Relaxed point defects in LuMg2 (Cmcm)

Each is one defect in a periodic cell, named by the atoms that it adds and removes. Nearby atoms may have rearranged, and its site needn't be the most stable one. Unless it was free, the lattice is the bulk crystal's, which may come from another functional.

One interstitial H atom (HLu6Mg12, net moment 0.9 μB), relaxed in r2SCAN with the lattice free:
19
Lattice="0 0.0036 -4.9776 -2.4909 -17.9242 0.013 0 35.8483 -0.0261" pbc="T T T"
Mg -0.014 12.786 -3.757
Lu -0.006 16.779 -3.758
Mg -0.011 25.055 -3.758
Lu -0.011 28.701 -3.759
Mg -0.012 32.457 -3.758
Lu -0.003 1.158 -3.743
Mg -2.49 3.32 -3.733
Mg -0.001 5.146 -3.749
Mg -0.01 8.967 -3.746
H -1.246 0.003 -2.496
Mg -2.49 -3.314 -1.258
Mg -0.012 3.397 -1.259
Lu -0.011 7.153 -1.258
Mg -0.011 10.799 -1.259
Lu -0.006 19.075 -1.259
Mg -0.014 23.067 -1.26
Mg -0.01 26.887 -1.271
Mg -0.001 30.708 -1.268
Lu -0.003 34.696 -1.274
